Relaxed structures: amorphous Si92Al8 oxynitride with 42% N

A learned potential made each cell by melting and quenching, and DFT then relaxed it at 0 K.

A cell of the glass, with its volume free (Al3N25O35Si34), relaxed in r2SCAN+rVV10:
97
Lattice="10.4966 0 0 0 10.4966 0 0 0 10.4966" pbc="T T T"
Si 5.281 9.141 0.136
N 0.693 2.751 0.349
Si 7.657 4.933 0.372
Si 8.061 0.134 0.542
Si 0.263 4.396 0.472
O 6.758 9.641 0.572
N 7.702 1.676 0.789
Si 3.914 2.306 0.827
N 3.881 5.959 0.796
O 9.872 7.507 0.868
O 5.262 3.18 0.961
O 7.511 6.341 1.11
O 4.426 0.88 1.339
O 4.323 8.925 1.428
Si 2.731 8.684 1.476
Si 6.664 2.593 1.624
O 9.344 10.007 1.584
O 7.431 4.042 1.733
O 1.935 10.033 1.923
Si 1.201 2.707 2.022
O 2.827 2.736 1.964
Si 9.346 8.37 2.137
N 0.554 4.351 2.193
Si 4.005 6.357 2.519
Si 0.446 10.356 2.523
Si 7.142 6.39 2.662
N 2.642 7.469 2.677
N 5.548 7.04 2.789
N 7.947 7.926 2.876
Al 4.834 0.601 2.973
N 0.451 1.486 2.958
O 6.167 2.009 3.187
N 0.14 8.768 3.196
O 6.003 9.883 3.17
O 3.91 5.065 3.537
Si 6.402 8.413 3.454
Si 0.652 4.724 3.842
Si 1.444 7.832 3.856
O 7.342 5.562 4.054
O 8.526 1.252 4.18
O 3.779 0.754 4.34
O 1.889 3.619 4.251
Al 9.984 2.174 4.425
N 1.118 6.268 4.52
Si 7.071 1.666 4.62
Si 3.373 4.078 4.733
N 9.877 4.094 4.753
O 2.007 8.851 5.012
N 6.601 8.002 5.091
N 4.482 3.02 5.515
Si 7.023 6.37 5.477
N 6.194 0.491 5.58
N 7.133 3.086 5.602
Si 4.545 1.252 5.665
O 0.096 1.586 5.948
O 3 4.969 6.068
Si 1.724 5.942 6.105
Si 6.481 9.265 6.182
Si 5.735 3.912 6.321
Si 9.58 4.885 6.256
N 5.666 5.663 6.333
N 8.545 6.317 6.345
O 0.071 8.191 6.55
Si 1.63 8.701 6.596
O 2.534 7.204 6.804
O 0.503 5.391 6.976
N 5.106 8.759 7.109
N 8.019 9.104 7.126
O 4.108 0.892 7.172
Si 7.699 2.848 7.205
Al 4.432 6.979 7.154
Si 9.137 7.741 7.184
Si 10.16 2.211 7.322
N 9.187 3.634 7.383
O 8.534 1.383 7.645
O 6.278 3.337 7.842
N 2.101 9.648 7.778
Si 4.818 10.183 8.022
Si 7.931 10.384 8.233
O 0.909 2.191 8.298
O 6.368 0.244 8.396
O 9.492 7.347 8.749
O 3.9 6.264 8.875
Si 2.468 9.607 9.355
N 4.192 9.901 9.538
O 8.764 10.244 9.594
Si 1.608 1.896 9.719
O 3.176 2.393 9.867
O 6.345 5.094 9.859
Si 10.023 6.554 10.043
O 5.693 7.661 10.028
O 1.594 0.322 10.058
N 1.104 5.735 10.145
Si 5.131 6.156 10.104
Si 2.62 6.51 10.192
N 9.263 4.99 10.315
N 2.257 8.189 10.382

A cell of the glass, with its volume free (Al3N27O36Si36), relaxed in r2SCAN+rVV10:
102
Lattice="10.841 0 0 0 10.841 0 0 0 10.841" pbc="T T T"
N 2.436 2.31 0.21
Si 7.731 8.894 0.189
O 10.371 1.769 0.367
O 7.572 7.122 0.395
Si 6.361 0.637 0.478
Si 2.19 9.305 0.738
O 9.056 9.547 0.848
N 6.406 9.755 0.75
Si 8.933 2.473 0.887
O 3.762 8.849 0.863
O 7.673 1.435 1.003
O 0.254 5.9 0.968
O 5.172 6.01 1.042
N 4.778 0.693 1.193
Si 3.179 1.276 1.391
Si 3.766 5.297 1.432
O 1.197 8.274 1.461
N 2.114 10.797 1.519
Si 6.63 6.373 1.568
Si 4.879 9.802 1.574
Si 0.247 7.084 2.03
O 7.41 5.172 2.275
O 9.203 2.924 2.439
O 4.124 3.981 2.358
O 2.754 6.117 2.41
O 6.579 7.606 2.538
Si 9.299 9.416 2.487
N 9.582 7.729 2.568
O 3.047 1.788 2.983
Al 1.432 0.061 3.196
O 7.864 9.742 3.213
N 10.491 10.36 3.207
N 4.997 9.478 3.265
Si 6.556 8.845 3.541
Si 3.383 3.268 3.638
N 0.507 6.495 3.679
Si 1.985 5.709 3.832
N 1.782 3.968 3.863
Si 7.193 5.12 3.918
Si 8.717 2.715 4.019
Si 9.783 7.008 4.119
O 0.645 1.559 4.237
O 7.399 3.574 4.306
O 5.737 5.601 4.292
Si 10.116 0.462 4.573
N 2.47 10.212 4.586
N 8.39 6.114 4.681
Si 4.185 10.073 4.687
N 8.75 1.286 4.776
Si 0.714 3.104 4.84
O 9.958 3.741 4.892
N 5.057 0.676 5.048
O 2.94 6.094 5.033
O 6.719 8.256 5.022
N 4.168 3.432 5.163
N 9.481 8.187 5.386
Al 4.475 5.371 5.461
Si 7.93 7.437 5.681
Si 4.332 1.932 5.956
N 0.105 10.569 5.984
Si 1.872 10.793 6.059
N 4.573 9.393 6.24
Si 10.398 9.063 6.431
N 2.638 1.443 6.489
Si 5.766 10.8 6.53
N 0.657 3.151 6.581
Si 10.022 4.045 6.738
O 4.912 6.482 6.719
O 10.605 5.613 6.876
N 7.201 10.199 7.111
Si 4.486 7.948 7.218
N 5.295 1.531 7.331
O 7.666 7.397 7.267
Si 1.822 2.472 7.561
O 2.02 10.045 7.559
N 0.126 8.198 7.743
N 8.848 3.641 7.774
O 3.009 7.754 7.901
Si 7.03 8.841 8.002
Si 10.593 6.552 8.199
O 5.516 8.362 8.432
O 2.753 3.43 8.464
Si 1.67 8.245 8.6
O 1.198 1.378 8.912
Si 5.062 1.516 8.974
Si 2.264 10.811 8.988
Si 8.526 4.435 9.178
O 1.153 6.637 9.185
O 3.722 0.54 9.253
N 9.438 6.016 9.286
O 7.118 5.384 9.357
N 7.954 8.511 9.4
Si 7.954 6.782 9.551
O 6.332 0.869 9.719
O 4.805 2.904 9.828
O 0.571 3.826 9.889
N 1.806 9.429 9.887
Si 3.308 3.492 10.04
Si 0.828 2.339 10.438
Al 1.219 5.363 10.504
O 8.598 3.605 10.611
N 3.008 4.969 10.789

A cell of the glass, with its volume free (Al3N25O35Si34), relaxed in r2SCAN+rVV10:
97
Lattice="10.4641 0 0 0 10.4641 0 0 0 10.4641" pbc="T T T"
Si 2.313 4.213 0.064
Si 1.246 6.858 0.053
N 4.051 8.322 0.149
Al 9.454 4.989 0.223
N 2.646 5.871 0.21
Si 4.206 6.617 0.384
N 1.989 9.952 0.386
O 6.247 2.878 0.657
O 8.324 8.761 0.784
O 8.636 6.31 0.923
N 0.247 1.442 1.107
Si 7.442 10.074 1.074
Si 0.497 3.111 1.288
N 0.588 7.755 1.339
N 2.119 3.563 1.613
Si 9.21 7.613 1.565
O 9.853 4.145 1.753
Si 4.514 8.68 1.797
N 5.865 9.84 1.841
Si 1.554 9.161 1.931
N 4.7 6.945 1.988
N 4.312 1.747 2.138
O 8.366 0.392 2.178
Si 5.635 2.925 2.155
Si 9.909 0.755 2.463
Si 3.268 2.976 2.655
N 4.605 4.187 2.756
N 3.092 9.208 2.809
Si 5.366 0.668 2.93
N 0.31 9.815 2.962
N 6.529 1.97 3.27
Si 4.754 5.837 3.282
N 8.92 7.638 3.266
O 9.965 2.062 3.416
O 2.292 2.284 3.732
O 6.288 6.124 3.797
Si 10.198 8.524 4.037
Si 7.538 7.103 4.229
O 3.439 6.105 4.272
O 1.105 7.664 4.341
N 4.926 10.35 4.372
Si 3.333 9.749 4.545
Si 9.91 2.847 4.83
O 6.853 8.478 4.756
Si 7.001 2.106 4.887
O 0.186 4.298 4.988
O 8.365 2.908 5.215
Si 2.403 7.033 5.182
Si 2.025 1.995 5.276
O 9.52 9.191 5.346
O 8.132 6.251 5.446
Si 6.198 9.801 5.381
O 7.214 0.593 5.459
N 2.484 0.409 5.571
N 3.344 8.399 5.644
O 0.425 1.892 5.749
O 5.848 2.898 5.716
O 2.505 3.447 5.907
Si 1.309 4.537 6.2
N 1.702 6.162 6.5
O 5.59 9.41 6.83
Si 9.53 8.915 6.949
Si 8.231 6.162 7.051
Si 4.182 8.664 7.137
Si 5.378 3.121 7.235
Al 1.891 10.358 7.233
O 8.442 4.564 7.326
O 0.661 9.117 7.331
O 5.017 4.688 7.44
N 9.411 7.306 7.449
O 4.073 2.161 7.481
O 0.685 3.961 7.582
O 8.532 9.998 7.647
O 6.853 6.56 7.819
O 4.351 7.211 7.825
Al 0.704 7.053 7.893
Si 5.395 6.045 8.234
N 3.285 9.682 8.188
N 6.579 2.652 8.381
N 9.315 2.12 8.462
Si 8.133 3.429 8.452
Si 0.434 2.794 8.641
N 1.663 1.407 8.79
Si 8.732 0.527 8.928
Si 3.44 1.945 8.95
O 1.767 7.83 9.252
O 3.371 3.447 9.587
O 0.142 6.112 9.597
O 10.033 10.289 9.634
Si 2.881 9.049 9.678
O 4.645 1.215 9.777
O 8.247 4.161 9.838
O 5.231 5.859 9.847
Si 6.187 1.82 9.86
N 7.381 0.567 10.052
N 0.708 3.665 10.085
Si 0.863 0.562 10.252

A cell of the glass, with its volume free (Al3N25O35Si34), relaxed in r2SCAN+rVV10:
97
Lattice="10.3876 0 0 0 10.3876 0 0 0 10.3876" pbc="T T T"
N 0.303 5.779 0.085
O 9.952 0.729 0.48
N 3.173 4.27 0.509
N 7.295 6.354 0.592
Si 8.404 7.782 0.775
Al 1.195 1.343 0.891
N 1.642 7.674 0.956
O 4.235 6.595 1.111
Si 2.572 9.08 1.174
O 7.91 9.343 1.209
O 5.254 0.761 1.335
N 0.814 3.163 1.359
Si 8.789 0.302 1.467
Si 0.555 6.563 1.631
O 7.726 1.689 1.71
Al 8.657 3.344 1.726
N 1.791 10.381 1.943
Si 2.151 4.093 1.967
O 5.553 4.547 1.978
Si 6.762 5.693 2.096
O 3.946 8.824 2.105
N 9.534 7.437 2.166
Si 6.233 1.175 2.504
O 1.376 5.457 2.523
Si 4.518 7.372 2.488
N 8.106 4.815 2.719
O 6.09 7.003 2.864
O 9.306 0.289 3.017
Si 4.775 3.724 3.197
N 3.065 3.415 3.255
O 5.646 2.388 3.351
Si 1.485 0.031 3.586
O 6.828 0.214 3.677
O 3.655 6.786 3.707
Si 9.721 7.897 3.898
N 1.033 1.651 4.057
Si 8.739 5.034 4.298
N 0.592 9.031 4.318
Si 8.32 10.314 4.303
O 8.381 8.687 4.444
O 9.265 3.476 4.472
O 5.09 4.596 4.502
N 2.862 9.968 4.54
N 9.996 6.27 4.612
Si 2.21 2.778 4.794
Si 10.141 2.201 5.077
O 7.484 5.549 5.226
Si 3.382 6.407 5.248
O 2.336 5.058 5.263
Si 1.847 8.974 5.539
N 8.979 0.985 5.575
O 3.401 2.021 5.633
Si 5.943 5.289 5.662
Si 0.968 6.032 5.686
N 2.063 7.336 5.842
Si 3.43 0.396 5.904
N 0.92 2.99 6.077
N 4.819 6.489 6.178
O 4.896 10.278 6.322
O 5.99 4.363 6.928
N 2.296 9.963 6.977
O 0.526 5.455 7.129
O 9.187 7.858 7.13
O 7.309 10.099 7.119
O 5.99 1.988 7.22
Si 8.663 0.587 7.254
Si 5.879 0.399 7.489
Si 0.447 3.857 7.457
O 9.239 3.61 7.692
Si 5.034 7.066 7.805
O 6.492 7.802 7.807
O 9.954 10.205 7.861
Si 5.583 3.303 8.037
O 3.911 8.155 8.018
Si 8.012 7.387 8.151
O 7.896 5.808 8.421
Si 9.989 8.674 8.36
Si 2.628 9.062 8.434
O 8.268 1.532 8.52
O 4.009 3.241 8.492
N 1.152 8.147 8.644
Si 8.301 3.085 8.95
O 5.349 0.291 8.982
N 1.22 3.53 8.967
N 5.195 5.895 9.12
O 2.711 6.185 9.227
N 6.703 3.668 9.303
N 8.84 8.098 9.522
Si 2.804 3.204 9.58
Si 6.798 5.41 9.557
Si 1.4 6.929 9.795
N 3.036 9.574 10.01
Si 3.895 5.705 10.232
Al 4.272 0.496 10.301
O 2.782 1.712 10.275
Si 0.254 4.065 10.331
N 9.046 3.549 10.368

A cell of the glass, with its volume free (Al3N25O35Si34), relaxed in r2SCAN+rVV10:
97
Lattice="10.653 0 0 0 10.653 0 0 0 10.653" pbc="T T T"
O 9.412 5.783 0.038
Si 8.142 0.634 0.27
Si 7.917 5.875 0.732
N 7.097 10.077 0.849
O 3.559 6.58 0.94
O 9.449 8.615 0.863
Si 5.373 10.24 1.019
Si 10.361 2.247 1.157
O 7.437 7.309 1.349
N 3.608 3.41 1.429
O 0.703 6.295 1.509
Al 0.65 8.288 1.495
O 5.141 1.063 1.632
Si 7.935 8.799 1.633
N 9.105 1.13 1.67
O 1.174 1.978 1.818
N 10.036 3.805 1.922
O 7.669 4.976 2.049
O 4.979 9.018 1.96
Al 3.937 7.675 2.222
Si 4.592 2.394 2.372
Si 2.324 2.995 2.413
O 2.339 8.53 2.365
Si 0.386 5.044 2.639
Si 8.783 4.331 2.981
Si 8.416 0.518 3.135
O 1.753 4.384 3.097
O 5.714 3.217 3.186
N 8.212 9.428 3.2
N 0.104 8.777 3.275
N 3.296 2.038 3.47
O 7.049 1.143 3.563
O 4.412 6.833 3.667
N 9.853 5.504 3.792
Si 1.675 8.994 3.817
O 8.138 3.398 4.074
Si 6.723 2.582 4.294
Si 9.54 9.301 4.269
O 1.923 10.503 4.305
O 9.5 0.454 4.538
Si 2.464 1.345 4.709
O 1.969 7.813 4.864
O 1.29 2.489 5.067
Si 4.633 7.333 5.144
O 4.487 8.991 5.306
Si 10.098 5.399 5.496
N 6.364 7.501 5.666
N 6.332 2.42 5.845
O 9.952 3.837 5.962
N 1.144 5.386 5.963
N 9.58 9.227 6.006
O 6.841 10.329 6.006
O 3.049 1.143 6.208
Si 0.92 3.62 6.208
Si 2.024 6.861 6.185
Si 5.836 9.121 6.217
O 3.654 6.619 6.271
Si 9.669 0.309 6.378
N 9.141 6.575 6.412
Si 7.446 6.652 6.595
Si 6.794 1.171 6.783
O 0.538 0.455 6.967
Si 10.044 7.981 7.108
N 1.1 7.83 7.342
Si 1.927 1.249 7.387
N 8.591 1.217 7.362
N 1.412 2.878 7.708
O 5.428 8.993 7.766
O 6.74 6.088 7.864
N 5.769 1.005 8.138
O 6.492 3.685 8.387
O 9.634 3.654 8.544
O 2.739 0.563 8.604
O 9.401 8.293 8.585
Si 8.979 2.152 8.893
Si 6.041 5.1 8.991
Si 1.608 7.9 9.044
Si 4.292 0.848 9.092
N 3.277 7.838 9.114
Si 6.091 2.337 9.173
Si 0.505 3.238 9.175
Si 4.722 8.762 9.188
N 4.395 5.164 9.41
O 0.981 6.459 9.451
N 4.489 2.378 9.76
O 9.07 10.461 9.833
N 7.608 1.966 9.974
O 5.511 7.578 9.997
Si 9.886 9.092 9.952
N 10.384 1.978 10.07
Si 4.109 6.663 10.1
N 4.617 10.167 10.124
Al 3.467 3.811 10.334
N 1.361 4.16 10.315
O 6.907 5.319 10.317
N 0.871 8.884 10.261
Si 0.403 5.559 10.618

A cell of the glass, with its volume free (Al3N27O36Si36), relaxed in r2SCAN+rVV10:
102
Lattice="10.7119 0 0 0 10.7119 0 0 0 10.7119" pbc="T T T"
Si 10.448 5.266 0.031
Si 4.067 1.36 0.082
O 9.965 7.989 0.116
O 0.781 1.823 0.195
O 5.551 0.674 0.267
N 3.374 2.865 0.644
N 1.088 4.447 0.659
N 8.94 5.267 0.715
Si 9.823 9.499 0.731
O 3.031 0.333 0.76
O 2.883 8.499 0.801
O 9.063 2.2 1.056
N 6.797 3.665 1.093
N 5.73 8.875 1.431
Si 2.244 9.858 1.433
Si 5.927 5.177 1.501
N 0.57 9.713 1.462
O 8.601 9.319 1.778
Al 7.321 8.062 1.881
Si 7.879 2.684 2.07
Si 3.737 3.393 2.248
N 7.04 6.251 2.232
Si 1.391 4.785 2.327
N 4.518 4.951 2.417
Si 8.541 5.432 2.542
O 2.308 6.102 2.572
O 4.784 2.308 2.731
O 10.647 5.434 2.664
N 7.32 1.29 2.911
O 8.464 3.876 3.071
Si 5.431 9.018 3.102
N 2.21 10.159 3.128
N 2.161 3.442 3.151
Si 0.575 9.571 3.165
Si 3.756 6.212 3.378
Al 8.236 10.436 3.521
Si 5.79 1.388 3.591
N 4.979 10.575 3.65
N 4.318 7.841 3.66
O 0.599 8.013 3.68
N 7.088 8.784 3.726
N 8.975 6.588 3.815
N 10.03 10.431 3.763
Si 10.655 6.573 3.903
Si 3.382 10.675 4.189
Si 1.744 2.31 4.437
Si 7.866 7.568 4.697
N 3.169 1.492 4.907
O 0.858 5.729 4.921
N 0.364 1.862 5.123
O 5.786 2.07 5.121
N 3.574 5.986 5.066
Si 10.16 0.446 5.279
O 8.459 0.508 5.445
Si 3.824 7.79 5.379
O 3.223 9.603 5.406
O 6.943 6.599 5.621
O 8.798 8.427 5.72
Si 2.117 6.085 5.927
Si 4.415 1.865 6.097
N 0.336 9.762 6.241
N 2.356 7.713 6.381
O 5.06 8.155 6.378
Si 1.984 9.371 6.553
Al 7.131 0.962 6.713
O 3.652 3.104 6.837
Si 10.007 8.46 6.77
O 10.568 6.892 6.878
Si 6.173 7.136 6.952
N 5.143 0.665 7.063
O 7.779 2.513 7.174
N 1.797 5.064 7.251
O 9.843 4.28 7.383
Si 0.172 5.472 7.681
O 2.631 10.297 7.715
O 5.516 5.95 7.801
O 7.69 10.528 7.873
Si 2.848 3.924 7.995
O 7.141 7.899 7.955
Si 8.767 3.284 8.115
Si 4.109 0.034 8.288
N 9.586 8.667 8.415
Si 7.911 9.164 8.61
O 1.786 3.19 9
O 3.982 4.414 9.033
O 7.905 4.278 9.077
O 3.784 1.37 9.206
O 9.612 2.353 9.162
Si 4.87 5.739 9.274
N 10.709 6.055 9.297
O 1.56 8.332 9.307
Si 10.701 7.807 9.39
N 4.425 9.459 9.464
O 3.744 6.848 9.648
Si 3.147 8.31 9.91
O 7.2 9.299 10.09
O 9.595 0.01 10.403
Si 9.923 1.591 10.548
N 6.027 5.635 10.512
Si 1.814 3.048 10.613
Si 7.492 4.671 10.553
Si 5.715 9.736 10.69
